Relaxed surfaces of Zr2Mo2C3 (R-3m)

Miller indices refer to the conventional cell with roughly a = 3.2 Å, c = 29.8 Å. A slab's termination, or an adsorbate's site, needn't be the most stable one. Unless it was free, the lattice is the bulk crystal's, which may come from another functional.

A (01-18) slab with C2 beyond the crystal's formula (C32Mo20Zr20), relaxed in r2SCAN:
72
Lattice="6.3705 0 0 0 12.5202 0 0 0 28.0196" pbc="T T F"
C 1.593 1.138 9.355
C 4.778 1.143 9.365
C 4.778 10.094 9.373
C 1.593 10.234 9.446
Zr 3.189 12.035 9.435
Zr 6.367 12.035 9.435
Zr 3.196 2.79 9.54
Zr 6.36 2.79 9.54
C 1.593 7.299 9.528
C 4.778 4.549 9.616
C 1.593 4.435 9.664
Mo 0.101 8.832 9.702
Mo 3.084 8.832 9.702
Mo 0.084 5.818 9.912
Mo 3.101 5.818 9.912
C 3.194 8.702 11.69
C 6.362 8.702 11.69
Zr 4.778 10.418 11.747
C 3.19 12.063 11.654
C 6.365 12.063 11.654
Zr 1.593 1.204 11.751
Zr 4.778 1.203 11.752
C 3.191 2.885 11.826
C 6.365 2.885 11.826
Mo 1.593 4.316 11.846
Mo 4.778 4.327 11.827
Mo 1.593 7.201 11.827
Zr 1.593 10.447 11.778
Mo 4.778 7.168 11.868
C 1.593 1.325 14.043
Mo 0.004 2.746 13.975
Mo 3.181 2.746 13.975
Mo 0.004 5.642 14.045
Mo 3.181 5.642 14.045
C 1.593 7.063 13.976
C 4.778 7.064 13.95
Zr 0.002 8.775 14
Zr 3.183 8.775 14
C 1.593 10.454 14.01
C 4.778 10.454 14.01
Zr 0.002 12.133 14.02
Zr 3.183 12.133 14.02
C 4.778 1.324 14.069
Mo 1.593 1.187 16.192
Mo 4.778 1.22 16.151
Mo 1.593 4.072 16.174
Mo 4.778 4.061 16.193
C 3.191 5.503 16.194
C 6.365 5.503 16.194
Zr 1.593 10.461 16.241
Zr 1.593 7.183 16.269
Zr 4.778 7.185 16.268
Zr 4.778 10.49 16.272
C 3.194 12.206 16.329
C 6.362 12.206 16.329
C 3.19 8.845 16.366
C 6.365 8.845 16.366
Mo 0.084 2.569 18.108
Mo 3.101 2.569 18.108
Mo 0.101 12.076 18.318
Mo 3.084 12.076 18.318
C 4.778 3.839 18.404
C 1.593 3.953 18.355
C 1.593 1.089 18.492
Zr 3.196 5.598 18.48
Zr 6.36 5.598 18.48
Zr 3.189 8.873 18.584
Zr 6.367 8.873 18.584
C 1.593 10.674 18.573
C 4.778 10.814 18.647
C 4.778 7.245 18.654
C 1.593 7.25 18.665

A (01-18) slab with C2Zr2 beyond the crystal's formula (C32Mo20Zr22), relaxed in r2SCAN:
74
Lattice="3.1852 0 0 0 25.0403 0 0 0 28.2774" pbc="T T F"
Zr 0 10.631 8.035
C 1.593 11.85 8.694
C 0 15.03 9.449
C 0 18.617 9.405
C 0 2.355 9.535
C 0 5.961 9.527
Zr 1.593 16.97 9.473
Zr 1.593 4.336 9.593
Zr 1.593 20.276 9.6
Zr 1.593 7.665 9.677
Mo 1.593 13.686 9.685
C 0 22.046 9.727
Mo 1.593 1.101 9.89
C 0 9.394 9.906
Mo 1.593 23.335 10.046
Mo 1.593 10.715 10.485
C 1.593 13.669 11.749
C 1.593 16.983 11.677
C 1.593 4.337 11.808
Zr 0 15.353 11.801
Zr 0 18.645 11.788
C 1.593 0.963 11.894
Zr 0 2.691 11.934
Zr 0 5.989 11.895
C 1.593 20.328 11.882
Mo 0 21.752 11.922
C 1.593 7.663 11.972
Mo 0 12.231 12.025
Mo 0 9.072 12.06
Mo 0 24.527 12.084
Mo 1.593 20.171 14.031
Mo 1.593 7.558 14.148
Mo 1.593 10.554 14.129
C 0 11.986 14.073
Zr 1.593 13.738 14.095
C 0 15.392 14.085
Zr 1.593 17.042 14.067
C 0 18.757 14.102
Zr 1.593 1.07 14.21
C 0 2.72 14.193
Zr 1.593 4.374 14.182
C 0 6.126 14.205
Mo 1.593 22.982 14.247
C 0 24.395 14.175
Mo 0 9.04 16.218
Mo 0 18.626 16.193
Mo 0 5.881 16.252
C 1.593 10.449 16.305
Zr 0 15.421 16.344
Zr 0 12.123 16.382
C 1.593 17.149 16.383
Mo 0 21.4 16.356
C 1.593 22.824 16.395
Zr 0 2.759 16.476
C 1.593 4.443 16.529
C 1.593 13.775 16.469
Zr 0 24.508 16.489
C 1.593 1.129 16.6
Mo 1.593 7.397 17.792
Mo 1.593 19.817 18.231
C 0 8.718 18.372
Mo 1.593 17.011 18.387
Mo 1.593 4.426 18.592
Zr 1.593 10.447 18.601
C 0 21.107 18.551
Zr 1.593 13.776 18.685
C 0 15.757 18.742
Zr 1.593 22.877 18.678
Zr 1.593 1.143 18.805
C 0 3.082 18.829
C 0 12.151 18.75
C 0 24.536 18.873
C 1.593 6.262 19.584
Zr 0 7.481 20.242
